Relaxed crystal structures

Ca2TiTaO6 (P21/m), relaxed in r2SCAN+U:
{"group": "P2_1/m", "cell": {"a": 5.478, "b": 7.697, "c": 5.656, "beta": 90.24}, "sites": [["Ca", "2e", 0.0143, 0.25, 0.4383], ["Ca", "2e", 0.4858, 0.25, 0.9546], ["Ti", "2a", 0, 0, 0], ["Ta", "2d", 0.5, 0, 0.5], ["O", "2e", 0.5974, 0.25, 0.5298], ["O", "2e", 0.9083, 0.25, 0.0252], ["O", "4f", 0.2117, 0.0489, 0.6964], ["O", "4f", 0.3058, 0.0507, 0.2136]]}

MgMn2TiO6 (R3), relaxed in r2SCAN+U:
{"group": "R3", "cell": {"a": 5.053, "c": 13.968}, "sites": [["Mn", "3a", 0, 0, 0.36], ["Mg", "3a", 0, 0, 0.6428], ["Ti", "3a", 0, 0, 0.1541], ["Mn", "3a", 0, 0, 0.8467], ["O", "9b", 0.3218, 0.0264, 0.2472], ["O", "9b", 0.6903, 0.9755, 0.7574]]}

Mn2TiRuO6 (R3), relaxed in r2SCAN+U:
{"group": "R3", "cell": {"a": 5.153, "c": 14.223}, "sites": [["Mn", "3a", 0, 0, 0.36], ["Mn", "3a", 0, 0, 0.6409], ["Ti", "3a", 0, 0, 0.1535], ["Ru", "3a", 0, 0, 0.847], ["O", "9b", 0.3093, 0.0177, 0.2486], ["O", "9b", 0.6785, 0.9793, 0.7586]]}

Mn2TiRuO6 (P-1), relaxed in r2SCAN+U:
{"group": "P-1", "cell": {"a": 10.22, "b": 5.171, "c": 5.598, "alpha": 90.13, "beta": 63.18, "gamma": 120.35}, "sites": [["Mn", "2i", 0.6418, 0.6371, 0.0898], ["Mn", "2i", 0.1406, 0.646, 0.0677], ["Ti", "2i", 0.3483, 0.8507, 0.4472], ["Ru", "2i", 0.8491, 0.845, 0.4746], ["O", "2i", 0.9054, 0.7573, 0.7521], ["O", "2i", 0.415, 0.789, 0.7327], ["O", "2i", 0.7474, 0.056, 0.737], ["O", "2i", 0.2444, 0.0457, 0.7274], ["O", "2i", 0.6062, 0.434, 0.7328], ["O", "2i", 0.1071, 0.4425, 0.7312]]}

Mn2TiMoO6 (P1), relaxed in r2SCAN+U:
{"group": "P1", "cell": {"a": 5.172, "b": 5.232, "c": 5.627, "alpha": 91.7, "beta": 116.71, "gamma": 118.85}, "sites": [["Mn", "1a", 0, 0, 0], ["Mn", "1a", 0.4285, 0.7071, 0.1627], ["Ti", "1a", 0.0137, 0.5108, 0.5341], ["Mo", "1a", 0.4136, 0.1952, 0.629], ["O", "1a", 0.2036, 0.4064, 0.3548], ["O", "1a", 0.2248, 0.3134, 0.8153], ["O", "1a", 0.5031, 0.9136, 0.8145], ["O", "1a", 0.5489, 0.145, 0.3479], ["O", "1a", 0.9149, 0.5948, 0.8242], ["O", "1a", 0.923, 0.7792, 0.3506]]}

NiMnTiO4 (Imma), relaxed in r2SCAN+U:
{"group": "Imma", "cell": {"a": 6.018, "b": 6.028, "c": 8.535}, "sites": [["Mn", "4e", 0, 0.25, 0.117], ["Ni", "4b", 0, 0, 0.5], ["Ti", "4d", 0.25, 0.25, 0.75], ["O", "8h", 0, 0.9681, 0.2521], ["O", "8i", 0.2692, 0.25, 0.9769]]}

Mn2RhTiO6 (P1), relaxed in r2SCAN+U:
{"group": "P1", "cell": {"a": 5.206, "b": 5.586, "c": 7.421, "alpha": 83.77, "beta": 88.38, "gamma": 86.26}, "sites": [["Mn", "1a", 0, 0, 0], ["Mn", "1a", 0.0167, 0.4367, 0.7108], ["Mn", "1a", 0.505, 0.4998, 0.4988], ["Mn", "1a", 0.5229, 0.9389, 0.2099], ["Rh", "1a", 0.0179, 0.4211, 0.2029], ["Rh", "1a", 0.5163, 0.9204, 0.7019], ["Ti", "1a", 0.0093, 0.0313, 0.5101], ["Ti", "1a", 0.506, 0.5332, 0.0089], ["O", "1a", 0.1444, 0.3774, 0.4631], ["O", "1a", 0.1696, 0.092, 0.7542], ["O", "1a", 0.2153, 0.7136, 0.1161], ["O", "1a", 0.354, 0.2473, 0.1184], ["O", "1a", 0.3608, 0.9007, 0.4531], ["O", "1a", 0.3745, 0.582, 0.7733], ["O", "1a", 0.6422, 0.8766, 0.9617], ["O", "1a", 0.6715, 0.5939, 0.2536], ["O", "1a", 0.7152, 0.2126, 0.6167], ["O", "1a", 0.8531, 0.7478, 0.618], ["O", "1a", 0.8601, 0.4013, 0.9551], ["O", "1a", 0.8759, 0.0838, 0.275]]}

Mn2RhTiO6 (P1), relaxed in r2SCAN+U:
{"group": "P1", "cell": {"a": 5.206, "b": 5.594, "c": 5.141, "alpha": 119.9, "beta": 121.43, "gamma": 85.96}, "sites": [["Mn", "1a", 0.002, 0, 0.999], ["Mn", "1a", 0.7333, 0.1468, 0.4179], ["Rh", "1a", 0.2217, 0.6226, 0.4027], ["Ti", "1a", 0.5195, 0.5423, 0.0184], ["O", "1a", 0.6069, 0.8386, 0.9227], ["O", "1a", 0.9277, 0.8478, 0.5075], ["O", "1a", 0.3336, 0.8295, 0.2317], ["O", "1a", 0.4774, 0.367, 0.2374], ["O", "1a", 0.8172, 0.3549, 0.906], ["O", "1a", 0.1531, 0.3578, 0.548]]}

Mn2TiTcO6 (R3), relaxed in r2SCAN+U:
{"group": "R3", "cell": {"a": 5.187, "c": 14.282}, "sites": [["Mn", "3a", 0, 0, 0.36], ["Mn", "3a", 0, 0, 0.6382], ["Ti", "3a", 0, 0, 0.1522], ["Tc", "3a", 0, 0, 0.8467], ["O", "9b", 0.3094, 0.0181, 0.2462], ["O", "9b", 0.6774, 0.9754, 0.7572]]}

Mn2TiIrO6 (R3), relaxed in r2SCAN+U:
{"group": "R3", "cell": {"a": 5.159, "c": 14.254}, "sites": [["Mn", "3a", 0, 0, 0.36], ["Mn", "3a", 0, 0, 0.6402], ["Ti", "3a", 0, 0, 0.1548], ["Ir", "3a", 0, 0, 0.8453], ["O", "9b", 0.3065, 0.0143, 0.2489], ["O", "9b", 0.6774, 0.9818, 0.7581]]}

Mn2TiReO6 (R3), relaxed in r2SCAN+U:
{"group": "R3", "cell": {"a": 5.198, "c": 14.323}, "sites": [["Mn", "3a", 0, 0, 0.36], ["Mn", "3a", 0, 0, 0.6385], ["Ti", "3a", 0, 0, 0.1532], ["Re", "3a", 0, 0, 0.8464], ["O", "9b", 0.3092, 0.0169, 0.2465], ["O", "9b", 0.6769, 0.9771, 0.7581]]}

Mn2TiTcO6 (R3), relaxed in r2SCAN:
{"group": "R3", "cell": {"a": 5.157, "c": 14.192}, "sites": [["Mn", "3a", 0, 0, 0.36], ["Mn", "3a", 0, 0, 0.6403], ["Ti", "3a", 0, 0, 0.1527], ["Tc", "3a", 0, 0, 0.8483], ["O", "9b", 0.3089, 0.0147, 0.2484], ["O", "9b", 0.6775, 0.9791, 0.7577]]}

Mn2TiTcO6 (P-1), relaxed in r2SCAN+U:
{"group": "P-1", "cell": {"a": 10.132, "b": 5.205, "c": 5.657, "alpha": 90.2, "beta": 63.92, "gamma": 120.63}, "sites": [["Mn", "2i", 0.6365, 0.6265, 0.1033], ["Mn", "2i", 0.144, 0.6558, 0.0553], ["Ti", "2i", 0.347, 0.8501, 0.4453], ["Tc", "2i", 0.8579, 0.8541, 0.4793], ["O", "2i", 0.9024, 0.7533, 0.7685], ["O", "2i", 0.4158, 0.7944, 0.729], ["O", "2i", 0.7441, 0.05, 0.7422], ["O", "2i", 0.2445, 0.0502, 0.7155], ["O", "2i", 0.6114, 0.4404, 0.7283], ["O", "2i", 0.1063, 0.4399, 0.7192]]}

Mn2TiTcO6 (R-3), relaxed in r2SCAN+U:
{"group": "R-3", "cell": {"a": 5.199, "c": 28.496}, "sites": [["Mn", "6c", 0, 0, 0.0704], ["Mn", "6c", 0, 0, 0.4316], ["Ti", "6c", 0, 0, 0.1765], ["Tc", "6c", 0, 0, 0.3285], ["O", "18f", 0.3185, 0.0301, 0.1282], ["O", "18f", 0.6867, 0.9838, 0.373]]}
